Relaxed surfaces of RbSiCuSeTe2 (C2221)

Miller indices refer to the conventional cell with roughly a = 9.7 Å, b = 12.2 Å, c = 6.2 Å. A slab's termination, or an adsorbate's site, needn't be the most stable one. Unless it was free, the lattice is the bulk crystal's, which may come from another functional.

A (110) slab (4 Cu, 4 Rb, 4 Se, 4 Si and 8 Te atoms), relaxed in r2SCAN+rVV10:
24
Lattice="6.2904 0 0 0 7.7367 0 0 0 29.0725" pbc="T T F"
Te 1.396 0.146 7.888
Rb 1.688 4.011 8.354
Cu 3.133 0.746 9.729
Si 6.255 0.635 9.835
Te 4.878 2.688 9.901
Se 4.694 6.542 9.944
Se 1.537 1.128 11.619
Si 3.135 7.069 11.729
Te 1.745 5.02 11.849
Cu 6.27 6.933 11.85
Rb 4.749 3.651 13.549
Te 4.551 7.638 13.673
Te 1.406 2.278 15.399
Rb 1.604 6.265 15.523
Cu 3.125 2.984 17.223
Te 4.89 4.896 17.224
Si 6.281 2.848 17.344
Se 4.682 1.051 17.454
Se 1.548 3.375 19.129
Si 3.109 1.545 19.238
Te 1.733 7.228 19.172
Cu 6.278 1.434 19.343
Rb 4.833 5.905 20.719
Te 4.541 2.034 21.185

A (221) slab (12 Cu, 12 Rb, 12 Se, 12 Si and 24 Te atoms), relaxed in r2SCAN+rVV10 with the first 14 atoms held:
72
Lattice="7.7367 0 0 2.1796 14.6076 0 0 0 35.987" pbc="T T F"
Si 8.419 7.663 16.044
Si 7.054 11.299 16.071
Cu 6.941 14.084 17.54
Cu 8.532 10.295 17.772
Te 5.426 4.314 18.291
Te 7.868 7.874 18.447
Rb 4.091 8.094 18.408
Se 6.59 11.753 18.395
Se 6.704 0.727 18.515
Te 2.836 0.913 18.535
Rb 1.466 4.386 18.502
Te 2.721 11.86 18.548
Si 8.419 13.081 19.24
Si 4.875 2.108 19.268
Te 6.391 3.559 8.103
Se 0.52 0.162 8.652
Te 6.681 14.392 8.832
Rb 6.159 7.19 8.882
Cu 8.874 12.976 8.933
Rb 2.586 2.893 8.955
Se 8.347 10.701 9.026
Te 4.653 10.515 9.106
Si 6.378 1.309 9.292
Si 2.536 11.316 9.946
Cu 5.968 3.361 10.558
Cu 2.983 13.682 10.741
Se 6.275 1.314 11.782
Rb 6.491 12.081 11.802
Te 7.758 8.14 11.937
Te 2.41 0.889 12.058
Se 1 4.385 12.059
Te 4.83 5.089 12.078
Rb 3.731 8.515 12.328
Te 2.431 11.857 12.382
Si 0.454 2.19 12.773
Si 7.055 5.919 12.791
Cu 6.959 8.692 14.352
Cu 0.758 4.873 14.51
Rb 4.046 2.708 14.893
Te 7.599 13.524 15.124
Te 7.777 2.464 15.222
Se 6.596 6.357 15.157
Se 8.899 9.926 15.347
Rb 3.691 13.636 15.301
Te 2.702 6.422 15.363
Te 5.023 10.089 15.412
Cu 4.784 4.847 20.744
Cu 6.326 1.111 20.943
Te 5.376 9.693 21.511
Te 2.751 6.292 21.559
Rb 4.132 13.612 21.551
Se 4.404 2.54 21.668
Rb 9.133 9.755 21.693
Te 7.901 13.262 21.663
Te 0.502 2.677 21.804
Se 6.66 6.114 21.858
Si 4.798 7.417 22.326
Si 6.198 3.862 22.542
Cu 5.428 9.862 24.061
Se 4.306 7.707 24.626
Rb 1.931 4.49 24.716
Rb 6.547 0.399 24.797
Se 6.536 11.86 24.845
Te 5.749 3.977 24.996
Cu 6.444 6.408 25.004
Si 4.662 13.023 25.218
Te 2.684 0.778 25.261
Te 8.335 8.074 25.267
Te 2.68 11.639 25.297
Si 6.075 8.622 26.014
Cu 4.931 10.767 26.354
Te 5.124 9.029 28.183

A (221) slab (8 Cu, 8 Rb, 8 Se, 8 Si and 16 Te atoms), relaxed in r2SCAN+rVV10 with the first 14 atoms held:
48
Lattice="7.7367 0 0 2.1796 14.6076 0 0 0 29.5936" pbc="T T F"
Si 0.683 2.245 12.847
Si 7.054 5.881 12.875
Cu 6.941 8.666 14.343
Cu 0.795 4.878 14.575
Te 7.606 13.504 15.094
Rb 4.091 2.676 15.211
Se 6.59 6.336 15.199
Te 7.868 2.456 15.25
Se 8.884 9.917 15.318
Te 5.016 10.103 15.338
Rb 3.645 13.576 15.306
Te 2.721 6.443 15.351
Si 8.419 7.663 16.044
Si 7.054 11.299 16.071
Te 6.54 3.689 8.359
Se 0.7 0.281 8.735
Se 8.626 10.839 8.948
Cu 9.116 13.089 8.936
Te 6.917 14.428 8.934
Rb 2.774 3.18 9.016
Te 4.871 10.6 8.952
Si 6.559 1.443 9.428
Si 2.828 11.411 9.911
Cu 6.094 3.375 10.792
Cu 3.201 13.771 10.795
Rb 6.686 11.932 11.85
Se 6.531 1.259 11.889
Te 7.65 8.068 11.902
Rb 3.768 8.31 11.934
Te 2.635 0.929 12.09
Se 1.088 4.436 12.119
Te 4.836 4.897 12.376
Te 2.711 11.834 12.352
Cu 4.762 0.019 17.33
Cu 8.585 10.247 17.742
Rb 1.313 4.312 18.231
Te 2.588 0.871 18.274
Rb 4.236 7.957 18.289
Se 6.861 0.308 18.443
Te 5.311 4.051 18.514
Te 7.982 7.818 18.486
Te 3.003 11.515 18.475
Se 6.781 11.768 18.476
Si 4.731 1.785 19.215
Si 8.756 12.733 19.289
Cu 5.744 0.411 20.647
Rb 4.646 13.254 21.149
Te 8.427 12.881 21.789

A (331) slab (10 Cu, 10 Rb, 10 Se, 10 Si and 20 Te atoms), relaxed in r2SCAN+rVV10 with the first 27 atoms held:
60
Lattice="7.7367 0 0 2.1796 20.2787 0 0 0 29.3095" pbc="T T F"
Si 0.683 2.593 12.111
Te 2.311 17.605 12.149
Cu 6.941 9.17 12.577
Te 7.606 14.065 12.555
Rb 3.645 14.17 12.753
Se 1.147 10.558 13.342
Te 5.016 10.745 13.333
Cu 0.795 5.465 13.403
Se 6.59 7.003 13.789
Te 2.721 7.133 13.923
Si 7.054 12.041 13.868
Rb 4.091 3.391 14.378
Si 8.419 8.447 14.414
Te 7.868 3.18 14.451
Cu 6.941 15.023 14.88
Te 7.606 19.919 14.858
Rb 3.645 20.024 15.056
Se 8.884 16.412 15.645
Te 5.016 16.598 15.636
Cu 8.532 11.319 15.706
Se 6.59 12.857 16.092
Te 2.721 12.987 16.225
Si 7.054 17.895 16.171
Rb 4.091 9.245 16.681
Si 8.419 14.301 16.717
Te 7.868 9.034 16.754
Cu 4.762 0.598 17.182
Te 6.763 3.444 7.727
Rb 2.996 2.988 8.421
Se 2.932 20.26 8.357
Te 6.967 19.983 8.54
Cu 9.097 18.537 8.669
Se 8.466 16.327 8.765
Si 6.673 1.291 8.93
Te 4.7 15.802 9.2
Si 2.627 16.813 9.832
Cu 6.554 4.138 10.19
Te 7.492 8.197 10.231
Cu 3.096 19.365 10.528
Rb 3.591 8.715 10.611
Se 1.095 4.666 11.071
Te 4.563 5.272 11.232
Se 6.468 1.656 11.255
Si 6.86 6.196 11.515
Te 2.545 1.047 11.643
Rb 6.404 17.81 11.753
Rb 1.237 5.502 17.096
Te 5.222 5.548 17.451
Te 2.737 2.17 17.699
Se 6.717 1.898 17.925
Cu 8.5 17.165 17.982
Te 2.785 18.762 18.446
Si 4.756 3.411 18.51
Se 6.651 18.751 18.473
Rb 4.036 15.199 18.836
Te 7.917 14.883 19.071
Si 8.537 20.095 19.066
Cu 5.633 2.242 20.179
Rb 2.234 0.559 20.881
Te 6.017 0.226 21.537

A (312) slab (10 Cu, 10 Rb, 10 Se, 10 Si and 20 Te atoms), relaxed in r2SCAN+rVV10 with the first 28 atoms held:
60
Lattice="9.9712 0 0 0.586 16.6929 0 0 0 29.0206" pbc="T T F"
Te 5.284 6.686 12.236
Cu 7.956 14.862 12.291
Si 7.75 6.617 12.423
Se 10.455 15.041 12.389
Rb 2.129 4.31 12.936
Te 7.372 12.44 13.038
Rb 4.46 10.152 13.51
Te 8.974 1.901 13.643
Te 1.52 7.896 13.975
Si 9.103 16.192 14.023
Se 6.691 16.114 14.057
Cu 8.897 7.947 14.155
Te 3.593 13.917 14.407
Cu 5.679 5.4 14.461
Se 8.178 5.579 14.559
Si 6.059 13.848 14.594
Rb 0.438 11.541 15.106
Te 5.095 2.978 15.208
Rb 2.182 0.69 15.681
Te 7.282 9.132 15.813
Te 9.8 15.127 16.145
Se 4.414 6.652 16.228
Si 6.826 6.73 16.193
Cu 7.206 15.177 16.325
Te 1.316 4.455 16.577
Cu 3.988 12.631 16.632
Se 6.487 12.81 16.73
Si 3.782 4.386 16.764
Te 1.331 14.399 8.658
Cu 1.516 0.031 8.856
Te 2.918 3.966 9.322
Rb 8.532 12.215 9.637
Se 9.777 1.414 9.879
Te 7.443 15.785 9.891
Si 2.358 1.756 10.029
Si 9.894 15.8 10.239
Te 9.112 5.267 10.794
Rb 4.319 14.052 10.954
Te 1.664 11.123 11.068
Rb 6.181 2.966 11.301
Cu 0.611 6.92 11.809
Cu 0.867 1.262 12.049
Se 8.32 9.05 11.982
Si 0.638 9.198 12.02
Te 3.33 0.783 12.107
Te 3.289 10.099 16.884
Rb 7.808 2.229 17.621
Te 5.649 16.464 17.908
Cu 5.729 5.578 18.039
Te 8.131 5.988 18.232
Si 5.211 14.091 18.443
Se 2.938 13.735 18.52
Te 9.701 11.226 18.762
Se 4.329 3.96 18.922
Rb 1.877 7.057 18.992
Si 2.068 10.756 18.981
Rb 6.391 9.441 19.337
Cu 3.74 12.022 19.944
Te 6.075 12.966 20.461
Se 3.092 9.902 20.779

A (312) slab (10 Cu, 10 Rb, 10 Se, 10 Si and 20 Te atoms), relaxed in r2SCAN+rVV10 with the first 28 atoms held:
60
Lattice="9.9712 0 0 0.586 16.6929 0 0 0 29.0206" pbc="T T F"
Te 5.284 6.686 12.236
Cu 7.956 14.862 12.291
Si 7.75 6.617 12.423
Se 10.455 15.041 12.389
Rb 2.129 4.31 12.936
Te 7.372 12.44 13.038
Rb 4.46 10.152 13.51
Te 8.974 1.901 13.643
Te 1.52 7.896 13.975
Si 9.103 16.192 14.023
Se 6.691 16.114 14.057
Cu 8.897 7.947 14.155
Te 3.593 13.917 14.407
Cu 5.679 5.4 14.461
Se 8.178 5.579 14.559
Si 6.059 13.848 14.594
Rb 0.438 11.541 15.106
Te 5.095 2.978 15.208
Rb 2.182 0.69 15.681
Te 7.282 9.132 15.813
Te 9.8 15.127 16.145
Se 4.414 6.652 16.228
Si 6.826 6.73 16.193
Cu 7.206 15.177 16.325
Te 1.316 4.455 16.577
Cu 3.988 12.631 16.632
Se 6.487 12.81 16.73
Si 3.782 4.386 16.764
Te 1.302 14.403 8.658
Cu 1.502 0.035 8.848
Te 2.898 3.981 9.348
Rb 8.513 12.216 9.62
Se 9.741 1.403 9.871
Te 7.417 15.763 9.895
Si 2.387 1.737 10.002
Si 9.872 15.806 10.239
Te 9.117 5.275 10.791
Rb 4.289 14.085 10.942
Te 1.653 11.123 11.066
Rb 6.184 2.942 11.263
Cu 0.622 6.919 11.809
Cu 0.865 1.291 12.015
Se 8.316 9.05 11.986
Si 0.632 9.202 12.025
Te 3.322 0.795 12.122
Te 3.296 10.103 16.886
Rb 7.868 2.218 17.533
Te 5.663 16.469 17.917
Cu 5.719 5.573 18.052
Te 8.117 5.995 18.241
Si 5.217 14.094 18.447
Se 2.943 13.742 18.516
Te 9.706 11.246 18.768
Se 4.302 3.973 18.934
Rb 1.902 7.045 18.998
Si 2.071 10.759 18.981
Rb 6.392 9.454 19.332
Cu 3.735 12.03 19.949
Te 6.073 12.973 20.469
Se 3.096 9.908 20.781

A (421) slab (12 Cu, 12 Rb, 12 Se, 12 Si and 24 Te atoms), relaxed in r2SCAN+rVV10 with the first 32 atoms held:
72
Lattice="9.9712 0 0 -0.2425 17.6538 0 0 0 30.4372" pbc="T T F"
Te 0.808 6.705 12.228
Te 1.012 2.391 12.29
Rb 4.167 0.087 13.199
Se 4.121 4.518 13.191
Si 1.505 8.849 13.247
Se 3.917 8.767 13.268
Rb 3.871 13.198 13.26
Cu 6.62 4.437 13.379
Cu 9.405 11.062 14.107
Te 7.051 15.406 14.123
Si 4.548 6.65 14.238
Te 7.204 2.068 14.278
Te 7.015 6.819 14.343
Te 6.811 11.133 14.28
Se 0.153 8.946 15.244
Rb 0.198 4.515 15.252
Se -0.052 13.195 15.32
Si 7.508 13.277 15.3
Rb -0.097 17.626 15.312
Cu 2.652 8.865 15.431
Te 3.325 2.18 16.175
Cu 5.436 15.49 16.159
Te 3.236 6.496 16.33
Si 0.58 11.078 16.29
Te 2.843 15.561 16.332
Te 3.047 11.247 16.395
Rb 6.201 8.944 17.304
Se 6.156 13.374 17.296
Si 3.782 0.052 17.352
Rb 6.148 4.4 17.365
Se 5.951 17.623 17.373
Cu 8.655 13.293 17.483
Te 8.896 1.982 7.872
Te 8.363 15.273 8.183
Si 8.667 17.537 9.06
Se 2.056 17.591 9.244
Rb 1.865 4.329 9.331
Cu 0.414 15.829 9.549
Cu 7.391 2.23 9.975
Te 4.956 6.544 9.981
Te 4.861 14.841 9.997
Te 4.804 2.283 10.199
Si 2.726 15.761 10.343
Cu 0.527 0.281 10.891
Se 8.023 0.109 11.194
Si 5.456 4.444 11.177
Se 7.887 4.378 11.176
Rb 7.823 8.647 11.394
Rb 8.066 13.319 11.366
Te 1.009 10.949 12.032
Cu 3.41 6.643 12.065
Te 1.049 15.316 12.1
Si 8.498 2.323 12.2
Te 9.173 2.419 18.125
Te 8.909 6.55 18.189
Cu 1.807 2.446 18.373
Te 9.314 10.967 18.427
Si 6.575 15.536 18.38
Te 9.042 15.71 18.388
Se 2.486 0.259 19.338
Rb 1.783 8.158 19.252
Rb 2.072 13.761 19.311
Se 2.45 4.483 19.539
Si 9.154 4.501 19.504
Cu 4.956 0.078 19.568
Te 5.577 2.421 20.43
Si 3.134 2.455 20.474
Te 5.317 15.36 20.471
Cu 0.749 3.945 21.093
Rb 8.617 0.64 21.244
Se 8.464 4.337 21.589
Te 1.878 2.162 22.563
